Relaxed structures from a DFT study of Au on Ga's site in Ga2O3 (C2/m)

They can include metastable forms and reference structures, such as a clean host or a free molecule. Learned potentials proposed many of the starting structures, and made any amorphous part.

A periodic cell (AuGa67O102), relaxed in DD-r2SCAN (26.5% exact exchange):
170
Lattice="-3.3153 -4.5262 -11.2031 -1.3831 -12.0698 5.6015 -10.7797 6.0349 -5.6015" pbc="T T T"
Ga -13.408 1.497 -15.161
O -12.955 -4.524 -13.396
O -12.973 -1.509 -13.392
O -12.957 1.499 -13.396
Ga -10.097 -3.025 -12.841
Ga -10.103 -0.014 -12.838
O -9.098 -4.528 -12.587
O -9.111 -1.518 -12.561
Ga -13.287 -6.038 -12.252
Ga -13.31 -3.017 -12.244
Ga -13.314 -0.004 -12.243
O -11.417 -6.033 -11.572
O -5.322 -4.526 -11.59
O -11.441 -3.005 -11.571
O -11.443 -0.007 -11.561
O -13.436 -7.545 -10.862
O -7.364 -6.027 -10.895
O -13.472 -4.517 -10.855
O -7.368 -3.034 -10.847
O -13.481 -1.507 -10.848
Ga -11.579 -10.561 -10.167
Ga -11.567 -7.526 -10.173
Ga -5.502 -6.032 -10.182
Ga -11.605 -4.5 -10.183
Ga -5.469 -3.016 -10.187
Ga -11.605 -1.5 -10.165
Ga -11.614 1.497 -10.159
O -3.602 -6.05 -9.861
O -9.726 -4.474 -9.903
O -9.667 -7.489 -9.794
O -9.715 -1.497 -9.843
O -9.748 1.474 -9.806
Ga -8.684 -5.949 -9.595
Ga -8.708 -2.997 -9.568
Ga -8.714 -9.022 -9.55
Ga -8.712 -0.005 -9.544
O -5.734 -4.509 -9.055
O -11.922 -12.063 -9.005
O -11.922 -9.046 -9.028
O -5.868 -7.547 -9.032
O -11.954 -6.013 -9.038
O -11.959 -3.002 -9.013
O -5.808 -1.532 -9.009
O -11.978 -0.002 -9.005
O -11.924 3.022 -9.015
O -7.991 -5.624 -7.994
O -8.264 -12.074 -7.763
O -8.293 -9.109 -7.752
O -8.24 -2.884 -7.815
O -8.249 0.046 -7.785
Ga -11.505 -9.082 -7.262
Ga -5.399 -7.547 -7.283
Ga -11.503 -5.979 -7.285
Ga -5.427 -4.535 -7.272
Ga -11.476 -2.989 -7.26
Ga -11.493 0.019 -7.253
Ga -11.477 3.025 -7.251
Ga -5.4 -10.575 -7.241
Ga -5.389 -1.523 -7.244
O -4.396 -12.076 -6.98
O -4.428 -9.053 -6.968
O -10.55 -7.527 -7.045
O -4.435 -6.041 -6.962
O -10.476 -4.5 -7.004
O -4.415 -3.036 -6.956
O -10.501 -1.48 -6.963
O -10.498 1.517 -6.954
O -10.479 4.528 -6.983
O -10.509 -10.571 -6.936
Ga -8.558 -4.421 -6.723
Ga -8.594 -13.601 -6.625
Au -8.626 -7.526 -6.599
Ga -2.526 -3.025 -6.645
Ga -8.599 -1.448 -6.634
Ga -8.597 1.526 -6.614
Ga -8.616 -10.623 -6.538
O -6.701 -13.597 -5.962
O -12.811 -9.059 -5.962
O -6.74 -7.558 -5.97
O -12.793 -6.028 -5.97
O -6.715 -1.483 -5.951
O -6.699 -10.608 -5.936
O -6.705 -4.491 -5.932
O -6.712 1.514 -5.93
O -8.765 -5.99 -5.284
O -8.76 -2.996 -5.264
O -8.755 -12.158 -5.214
O -2.694 -4.526 -5.245
O -2.667 -1.513 -5.247
O -8.765 0.015 -5.235
O -8.755 3.019 -5.225
O -8.731 -9.42 -5.007
Ga -12.958 -7.555 -4.576
Ga -6.886 -3.002 -4.573
Ga -6.881 0.009 -4.55
Ga -6.856 -12.105 -4.546
Ga -6.912 -9.134 -4.48
Ga -6.874 -6.011 -4.548
Ga -6.882 3.02 -4.545
O -4.951 -15.083 -4.268
O -11.038 -7.573 -4.287
O -11.061 -4.532 -4.262
O -4.956 -12.091 -4.247
O -5.005 -9.052 -4.237
O -4.998 -6.037 -4.236
O -4.994 -3.008 -4.225
O -11.077 -1.514 -4.242
O -4.987 0.011 -4.227
O -11.084 1.503 -4.234
Ga -3.967 -13.587 -3.955
Ga -4.014 -10.563 -3.952
Ga -10.102 -6.047 -3.952
Ga -4.016 -4.521 -3.952
Ga -10.081 -3.019 -3.967
Ga -4.001 -1.501 -3.966
Ga -10.099 -0.004 -3.95
Ga -10.092 3.007 -3.952
Ga -10.123 -9.109 -3.896
Ga -4.013 -7.549 -3.946
O -7.241 -7.546 -3.424
O -7.248 -4.521 -3.412
O -7.236 -1.505 -3.413
O -7.235 1.512 -3.399
O -7.122 -10.643 -3.341
O -3.534 -13.59 -2.189
O -3.561 -10.563 -2.188
O -3.568 -7.543 -2.182
O -9.623 -6.037 -2.2
O -3.567 -4.529 -2.188
O -9.624 -3.019 -2.206
O -3.537 -1.511 -2.211
O -3.539 1.509 -2.192
O -9.641 -9.042 -2.15
Ga -6.785 -7.549 -1.652
Ga -6.775 -4.524 -1.653
Ga -6.773 -1.507 -1.655
Ga -6.741 -10.589 -1.581
O -5.8 -6.039 -1.372
O -11.852 -4.529 -1.388
O -5.794 -3.017 -1.358
O -5.769 -12.103 -1.316
O -5.791 -9.049 -1.348
Ga -3.894 -3.009 -1.05
Ga -3.882 -0.004 -1.055
Ga -3.884 -12.08 -1.039
Ga -3.896 -9.052 -1.032
Ga -9.976 -7.534 -1.02
Ga -3.908 -6.035 -1.03
Ga -9.964 -4.521 -1.045
O -2.021 -9.049 -0.362
O -2.036 -6.03 -0.353
O -8.09 -4.521 -0.356
O -2.024 -3.022 -0.364
O -8.098 -7.538 -0.349
O -4.057 -10.559 0.361
O -4.067 -7.54 0.371
O -10.137 -6.038 0.353
O -4.075 -4.522 0.365
Ga -2.184 -10.557 1.031
Ga -2.194 -7.542 1.043
Ga -2.197 -4.532 1.032
O -6.369 -9.041 1.376
O -6.368 -6.016 1.377
Ga -5.383 -10.55 1.653
Ga -5.387 -7.529 1.674
O -2.497 -12.077 2.17
O -2.526 -9.057 2.188
O -2.543 -6.035 2.198
Ga -2.065 -12.068 3.937
Ga -2.065 -9.058 3.949

A periodic cell (AuGa67O102, charge +2), relaxed in r2SCAN:
170
Lattice="-3.3555 -4.5596 -11.2827 -1.3864 -12.1589 5.6413 -10.8701 6.0794 -5.6413" pbc="T T T"
Ga -13.533 1.517 -15.258
O -13.055 -4.558 -13.485
O -13.066 -1.518 -13.487
O -13.053 1.523 -13.488
Ga -10.177 -3.045 -12.944
Ga -10.176 -0.017 -12.946
O -9.176 -1.528 -12.659
O -9.191 -4.567 -12.646
Ga -13.414 -6.074 -12.328
Ga -13.394 -3.04 -12.33
Ga -13.393 0.004 -12.332
O -11.518 -6.082 -11.63
O -5.397 -4.568 -11.639
O -11.509 -3.041 -11.636
O -11.508 0.004 -11.642
O -13.587 -7.599 -10.92
O -7.451 -6.088 -10.935
O -13.57 -4.559 -10.928
O -7.445 -3.046 -10.932
O -13.561 -1.517 -10.93
Ga -5.559 -6.08 -10.253
Ga -11.691 -10.646 -10.239
Ga -11.709 -7.596 -10.24
Ga -11.687 -4.549 -10.244
Ga -5.566 -3.053 -10.23
Ga -11.677 -1.517 -10.234
Ga -11.688 1.515 -10.236
O -9.79 -7.6 -9.871
O -3.657 -6.083 -9.902
O -9.772 -4.556 -9.877
O -9.769 -1.516 -9.907
O -9.764 1.52 -9.926
Ga -8.8 -9.117 -9.677
Ga -8.801 -6.082 -9.678
Ga -8.774 -3.03 -9.628
Ga -8.78 -0.001 -9.609
O -12.033 -12.158 -9.075
O -12.043 -9.121 -9.083
O -5.948 -7.602 -9.095
O -12.046 -6.073 -9.083
O -5.942 -4.577 -9.071
O -12.036 -3.037 -9.076
O -5.925 -1.53 -9.075
O -12.032 0.003 -9.078
O -12.016 3.041 -9.084
O -8.298 -12.18 -7.858
O -8.302 -3.016 -7.851
O -8.323 -9.136 -7.843
O -8.328 -6.059 -7.842
O -8.304 0.019 -7.843
Ga -5.371 -7.599 -7.375
Ga -5.444 -13.678 -7.305
Ga -5.445 -10.641 -7.306
Ga -11.611 -9.17 -7.318
Ga -11.615 -6.025 -7.318
Ga -5.451 -4.56 -7.304
Ga -11.575 -3.02 -7.303
Ga -5.454 -1.524 -7.302
Ga -11.569 0.01 -7.302
Ga -11.572 3.045 -7.302
O -10.61 -7.597 -7.072
O -4.456 -12.156 -7.012
O -10.562 -10.645 -7.019
O -4.449 -9.123 -7.006
O -4.449 -6.074 -7.005
O -10.57 -4.548 -7.015
O -4.463 -3.044 -7.012
O -10.572 -1.51 -7.014
O -10.572 1.529 -7.021
O -10.572 4.564 -7.033
Ga -8.657 -13.714 -6.698
Ga -8.669 -10.736 -6.676
Ga -8.678 -4.461 -6.673
Ga -2.552 -3.039 -6.694
Ga -8.668 -1.484 -6.686
Ga -8.668 1.529 -6.673
Au -8.675 -7.598 -6.613
O -6.781 -13.679 -5.998
O -6.792 -10.615 -5.995
O -12.905 -9.115 -6.003
O -6.769 -7.596 -6.037
O -12.908 -6.083 -6.001
O -6.797 -4.583 -5.993
O -6.787 -1.523 -5.993
O -6.784 1.525 -5.99
O -8.831 -12.155 -5.28
O -8.841 -9.115 -5.28
O -8.845 -6.08 -5.28
O -2.698 -4.555 -5.289
O -8.84 -3.04 -5.274
O -2.712 -1.523 -5.286
O -8.838 0.007 -5.279
O -8.832 3.047 -5.282
Ga -6.941 -12.185 -4.585
Ga -13.094 -7.597 -4.599
Ga -6.944 -3.016 -4.586
Ga -6.951 0.008 -4.583
Ga -6.941 3.038 -4.586
Ga -6.883 -9.168 -4.535
Ga -6.885 -6.033 -4.536
O -5.048 -15.206 -4.263
O -5.041 -12.156 -4.264
O -5.007 -9.12 -4.274
O -11.154 -7.595 -4.324
O -5.008 -6.086 -4.274
O -11.159 -4.548 -4.282
O -5.042 -3.049 -4.262
O -11.17 -1.509 -4.261
O -5.043 -0.003 -4.268
O -11.171 1.526 -4.257
Ga -4.058 -13.685 -3.976
Ga -4.021 -10.653 -3.976
Ga -4.003 -7.603 -3.975
Ga -4.022 -4.553 -3.982
Ga -10.179 -3.023 -3.962
Ga -4.053 -1.522 -3.985
Ga -10.174 0.008 -3.973
Ga -10.166 3.041 -3.98
Ga -10.228 -9.114 -3.926
Ga -10.234 -6.072 -3.925
O -7.275 -7.599 -3.47
O -7.32 -10.65 -3.43
O -7.319 -4.55 -3.43
O -7.307 -1.516 -3.43
O -7.302 1.524 -3.429
O -3.579 -13.681 -2.206
O -3.564 -10.645 -2.204
O -9.684 -9.105 -2.197
O -3.563 -7.604 -2.204
O -9.688 -6.078 -2.195
O -3.568 -4.566 -2.21
O -9.702 -3.038 -2.196
O -3.569 -1.527 -2.216
O -3.56 1.503 -2.217
Ga -6.834 -7.601 -1.667
Ga -6.838 -4.555 -1.65
Ga -6.835 -1.52 -1.661
Ga -6.838 -10.644 -1.647
O -5.846 -12.163 -1.381
O -5.839 -9.121 -1.402
O -5.843 -6.078 -1.391
O -11.965 -4.56 -1.381
O -5.841 -3.041 -1.363
Ga -3.94 -12.162 -1.05
Ga -3.926 -9.124 -1.05
Ga -3.925 -6.087 -1.057
Ga -3.923 -3.044 -1.069
Ga -3.924 -0.01 -1.063
Ga -10.058 -7.593 -1.019
Ga -10.063 -4.551 -1.032
O -2.036 -9.121 -0.357
O -8.161 -7.592 -0.357
O -2.037 -6.075 -0.357
O -2.04 -3.041 -0.363
O -8.167 -4.558 -0.345
O -4.093 -7.599 0.347
O -4.097 -4.56 0.346
O -4.095 -10.644 0.351
O -10.225 -6.079 0.361
Ga -2.215 -10.628 1.047
Ga -2.209 -7.595 1.048
Ga -2.201 -4.566 1.028
O -6.418 -9.124 1.368
O -6.416 -6.083 1.397
Ga -5.421 -7.612 1.65
Ga -5.431 -10.647 1.655
O -2.533 -12.157 2.199
O -2.558 -9.115 2.205
O -2.584 -6.068 2.21
Ga -2.093 -12.157 3.982

A periodic cell (AuGa67O102, charge +1, net moment 1 μB), relaxed in r2SCAN:
170
Lattice="-3.3555 -4.5596 -11.2827 -1.3864 -12.1589 5.6413 -10.8701 6.0794 -5.6413" pbc="T T T"
Ga -13.528 1.514 -15.262
O -13.059 -4.558 -13.489
O -13.072 -1.519 -13.488
O -13.056 1.518 -13.489
Ga -10.184 -3.045 -12.94
Ga -10.186 -0.014 -12.939
O -9.188 -4.564 -12.664
O -9.187 -1.528 -12.655
Ga -13.41 -6.079 -12.335
Ga -13.411 -3.04 -12.333
Ga -13.409 0.001 -12.332
O -11.519 -6.08 -11.642
O -5.388 -4.563 -11.649
O -11.527 -3.034 -11.644
O -11.526 -0.002 -11.641
O -7.445 -6.076 -10.954
O -13.573 -7.601 -10.93
O -13.581 -4.555 -10.932
O -7.444 -3.048 -10.93
O -13.581 -1.518 -10.929
Ga -5.559 -6.077 -10.252
Ga -11.699 -4.541 -10.251
Ga -11.686 -10.643 -10.24
Ga -11.69 -7.59 -10.243
Ga -5.55 -3.047 -10.24
Ga -11.696 -1.514 -10.235
Ga -11.7 1.513 -10.232
O -9.773 -7.575 -9.869
O -3.652 -6.085 -9.911
O -9.794 -4.528 -9.93
O -9.789 -1.511 -9.909
O -9.799 1.502 -9.897
Ga -8.79 -6.037 -9.677
Ga -8.796 -9.106 -9.648
Ga -8.784 -3.02 -9.635
Ga -8.788 -0.004 -9.608
O -12.034 -12.155 -9.072
O -12.04 -9.118 -9.089
O -5.94 -7.601 -9.095
O -12.055 -6.065 -9.095
O -5.896 -4.561 -9.088
O -12.056 -3.031 -9.078
O -5.902 -1.536 -9.074
O -12.062 0.001 -9.074
O -12.026 3.043 -9.082
O -8.209 -5.879 -7.939
O -8.303 -2.975 -7.864
O -8.314 -12.171 -7.837
O -8.325 -9.169 -7.836
O -8.309 0.026 -7.841
Ga -5.406 -7.601 -7.356
Ga -5.448 -10.647 -7.301
Ga -11.605 -9.158 -7.318
Ga -11.608 -6.025 -7.329
Ga -5.454 -4.56 -7.311
Ga -11.577 -3.017 -7.309
Ga -5.445 -1.527 -7.301
Ga -11.579 0.012 -7.305
Ga -11.573 3.045 -7.304
O -10.624 -7.589 -7.092
O -4.448 -12.161 -7.021
O -10.58 -10.646 -7.004
O -4.458 -9.123 -7.014
O -4.458 -6.078 -7.011
O -10.571 -4.541 -7.034
O -4.455 -3.047 -7.012
O -10.58 -1.503 -7.017
O -10.58 1.527 -7.013
O -10.571 4.562 -7.031
Ga -8.663 -13.705 -6.686
Ga -8.66 -4.461 -6.716
Ga -2.547 -3.041 -6.693
Ga -8.67 -1.479 -6.686
Ga -8.671 1.53 -6.668
Ga -8.679 -10.714 -6.63
Au -8.679 -7.589 -6.636
O -6.772 -13.688 -5.998
O -6.772 -10.654 -5.983
O -12.908 -9.12 -6.002
O -6.771 -7.602 -6.019
O -12.902 -6.078 -6.005
O -6.778 -4.55 -5.986
O -6.78 -1.511 -5.995
O -6.778 1.523 -5.98
O -8.832 -12.194 -5.266
O -8.836 -6.044 -5.296
O -2.707 -4.556 -5.287
O -8.837 -3.029 -5.29
O -2.701 -1.522 -5.286
O -8.838 0.009 -5.278
O -8.832 3.044 -5.273
O -8.818 -9.295 -5.168
Ga -6.928 -12.188 -4.582
Ga -13.075 -7.604 -4.602
Ga -6.909 -6.043 -4.557
Ga -6.941 -3.021 -4.598
Ga -6.945 0.008 -4.584
Ga -6.941 3.04 -4.581
Ga -6.93 -9.181 -4.525
O -5.027 -15.203 -4.273
O -5.022 -12.168 -4.266
O -5.031 -9.121 -4.268
O -11.136 -7.615 -4.32
O -5.024 -6.082 -4.27
O -11.155 -4.558 -4.285
O -5.037 -3.039 -4.26
O -11.168 -1.517 -4.267
O -5.036 0.003 -4.262
O -11.172 1.521 -4.26
Ga -4.033 -13.687 -3.978
Ga -4.035 -10.646 -3.977
Ga -4.028 -7.605 -3.973
Ga -10.206 -6.083 -3.953
Ga -4.034 -4.554 -3.98
Ga -10.172 -3.033 -3.979
Ga -4.042 -1.517 -3.988
Ga -10.177 0.002 -3.976
Ga -10.172 3.037 -3.979
Ga -10.208 -9.148 -3.926
O -7.291 -7.598 -3.457
O -7.269 -10.685 -3.399
O -7.314 -4.549 -3.433
O -7.305 -1.517 -3.437
O -7.303 1.523 -3.427
O -3.564 -13.684 -2.206
O -3.571 -10.642 -2.203
O -9.696 -9.112 -2.18
O -3.577 -7.602 -2.201
O -9.691 -6.081 -2.205
O -3.576 -4.563 -2.207
O -9.697 -3.041 -2.209
O -3.562 -1.523 -2.22
O -3.56 1.512 -2.212
Ga -6.836 -7.602 -1.665
Ga -6.832 -4.555 -1.659
Ga -6.832 -1.519 -1.667
Ga -6.819 -10.654 -1.624
O -5.83 -12.175 -1.358
O -5.839 -9.119 -1.382
O -5.843 -6.08 -1.387
O -11.957 -4.562 -1.387
O -5.84 -3.038 -1.367
Ga -3.923 -3.037 -1.064
Ga -3.92 -0.006 -1.064
Ga -3.926 -12.165 -1.049
Ga -3.927 -9.122 -1.045
Ga -10.055 -7.594 -1.025
Ga -3.931 -6.083 -1.048
Ga -10.053 -4.554 -1.044
O -2.037 -9.117 -0.358
O -8.161 -7.594 -0.354
O -2.044 -6.075 -0.355
O -8.16 -4.556 -0.352
O -2.04 -3.041 -0.363
O -4.091 -10.641 0.356
O -4.096 -7.598 0.359
O -10.22 -6.081 0.357
O -4.1 -4.557 0.353
Ga -2.206 -10.632 1.045
Ga -2.207 -4.565 1.035
Ga -2.209 -7.597 1.05
O -6.417 -9.116 1.378
O -6.417 -6.073 1.389
Ga -5.427 -10.638 1.661
Ga -5.424 -7.599 1.67
O -2.527 -12.162 2.194
O -2.555 -9.12 2.205
O -2.573 -6.075 2.21
Ga -2.085 -12.158 3.975
Ga -2.084 -9.122 3.978

A periodic cell (AuGa67O102), relaxed in r2SCAN:
170
Lattice="-3.3555 -4.5596 -11.2827 -1.3864 -12.1589 5.6413 -10.8701 6.0794 -5.6413" pbc="T T T"
Ga -13.532 1.508 -15.266
O -13.064 -4.557 -13.491
O -13.081 -1.521 -13.486
O -13.066 1.51 -13.491
Ga -10.192 -3.047 -12.935
Ga -10.198 -0.016 -12.932
O -9.185 -4.562 -12.678
O -9.198 -1.53 -12.652
Ga -13.406 -6.082 -12.34
Ga -13.429 -3.039 -12.332
Ga -13.433 -0.004 -12.331
O -11.52 -6.077 -11.652
O -5.378 -4.559 -11.67
O -11.544 -3.028 -11.65
O -11.546 -0.007 -11.641
O -7.437 -6.072 -10.972
O -13.554 -7.601 -10.941
O -13.59 -4.55 -10.935
O -7.439 -3.057 -10.926
O -13.6 -1.518 -10.927
Ga -5.557 -6.076 -10.255
Ga -11.707 -4.533 -10.254
Ga -5.523 -3.037 -10.258
Ga -11.682 -10.64 -10.239
Ga -11.669 -7.581 -10.244
Ga -11.708 -1.512 -10.236
Ga -11.717 1.508 -10.23
O -9.814 -4.509 -9.968
O -9.754 -7.544 -9.86
O -3.642 -6.095 -9.93
O -9.803 -1.509 -9.91
O -9.836 1.486 -9.874
Ga -8.761 -5.994 -9.654
Ga -8.795 -9.09 -9.619
Ga -8.788 -3.019 -9.633
Ga -8.793 -0.004 -9.61
O -12.036 -12.153 -9.069
O -12.036 -9.114 -9.093
O -5.934 -7.602 -9.098
O -12.069 -6.058 -9.103
O -5.793 -4.542 -9.122
O -12.073 -3.025 -9.078
O -5.873 -1.542 -9.073
O -12.092 -0.002 -9.07
O -12.038 3.044 -9.08
O -8.044 -5.666 -8.049
O -8.304 -2.907 -7.87
O -8.328 -12.165 -7.818
O -8.347 -9.188 -7.814
O -8.313 0.045 -7.841
Ga -5.453 -10.652 -7.295
Ga -11.606 -9.153 -7.317
Ga -5.45 -7.602 -7.34
Ga -11.603 -6.021 -7.339
Ga -5.479 -4.569 -7.326
Ga -11.574 -3.012 -7.314
Ga -5.44 -1.535 -7.297
Ga -11.591 0.019 -7.307
Ga -11.575 3.047 -7.306
O -10.649 -7.584 -7.101
O -10.565 -4.534 -7.056
O -4.44 -12.164 -7.032
O -10.599 -10.651 -6.988
O -4.472 -9.12 -7.02
O -4.479 -6.086 -7.013
O -4.458 -3.058 -7.008
O -10.591 -1.491 -7.015
O -10.588 1.528 -7.006
O -10.57 4.561 -7.037
Ga -8.632 -4.456 -6.771
Ga -8.669 -13.702 -6.672
Ga -2.556 -3.047 -6.693
Ga -8.674 -1.46 -6.683
Ga -8.672 1.537 -6.664
Ga -8.692 -10.703 -6.585
Au -8.702 -7.581 -6.65
O -6.76 -13.697 -6.002
O -6.759 -10.686 -5.975
O -12.918 -9.127 -6.002
O -6.793 -7.613 -6.005
O -12.9 -6.072 -6.01
O -6.763 -4.523 -5.972
O -6.774 -1.494 -5.991
O -6.771 1.525 -5.97
O -8.83 -12.248 -5.254
O -8.839 -6.022 -5.317
O -2.722 -4.56 -5.285
O -8.835 -3.017 -5.303
O -2.695 -1.524 -5.286
O -8.84 0.015 -5.275
O -8.83 3.04 -5.265
O -8.805 -9.489 -5.045
Ga -6.914 -12.193 -4.576
Ga -13.065 -7.611 -4.607
Ga -6.933 -6.054 -4.578
Ga -6.944 -3.023 -4.605
Ga -6.94 0.009 -4.582
Ga -6.941 3.042 -4.576
Ga -6.972 -9.199 -4.511
O -4.993 -15.194 -4.296
O -4.999 -12.18 -4.275
O -5.049 -9.119 -4.265
O -11.13 -7.629 -4.317
O -5.042 -6.081 -4.264
O -11.153 -4.565 -4.291
O -5.038 -3.03 -4.252
O -11.168 -1.525 -4.27
O -5.031 0.011 -4.254
O -11.175 1.514 -4.262
Ga -4.002 -13.687 -3.981
Ga -4.05 -10.64 -3.978
Ga -4.049 -7.605 -3.971
Ga -10.188 -6.092 -3.975
Ga -4.052 -4.554 -3.977
Ga -10.164 -3.042 -3.993
Ga -4.036 -1.511 -3.991
Ga -10.182 -0.004 -3.977
Ga -10.174 3.029 -3.978
Ga -10.205 -9.175 -3.923
O -7.189 -10.721 -3.364
O -7.31 -7.601 -3.447
O -7.316 -4.552 -3.436
O -7.305 -1.516 -3.438
O -7.305 1.523 -3.424
O -3.554 -13.691 -2.203
O -3.582 -10.64 -2.203
O -9.709 -9.109 -2.166
O -3.588 -7.599 -2.197
O -9.692 -6.082 -2.214
O -3.588 -4.562 -2.203
O -9.693 -3.041 -2.221
O -3.558 -1.521 -2.225
O -3.56 1.52 -2.207
Ga -6.839 -7.605 -1.665
Ga -6.829 -4.557 -1.667
Ga -6.827 -1.518 -1.669
Ga -6.794 -10.667 -1.594
O -5.837 -9.115 -1.359
O -5.847 -6.083 -1.384
O -11.946 -4.562 -1.401
O -5.841 -3.039 -1.368
O -5.815 -12.193 -1.328
Ga -10.043 -4.554 -1.053
Ga -3.925 -3.031 -1.059
Ga -3.915 -0.005 -1.062
Ga -3.916 -12.169 -1.048
Ga -3.927 -9.119 -1.041
Ga -10.055 -7.59 -1.029
Ga -3.94 -6.08 -1.039
O -2.036 -9.115 -0.362
O -2.051 -6.074 -0.353
O -8.153 -4.555 -0.356
O -2.039 -3.044 -0.365
O -8.161 -7.595 -0.349
O -4.088 -10.636 0.361
O -4.098 -7.596 0.371
O -10.215 -6.083 0.353
O -4.106 -4.555 0.363
Ga -2.2 -10.634 1.04
Ga -2.212 -4.565 1.04
Ga -2.21 -7.598 1.052
O -6.417 -9.107 1.388
O -6.417 -6.062 1.387
Ga -5.423 -10.628 1.668
Ga -5.426 -7.585 1.689
O -2.524 -12.166 2.185
O -2.553 -9.123 2.203
O -2.569 -6.08 2.212
Ga -2.077 -12.157 3.963
Ga -2.076 -9.125 3.975
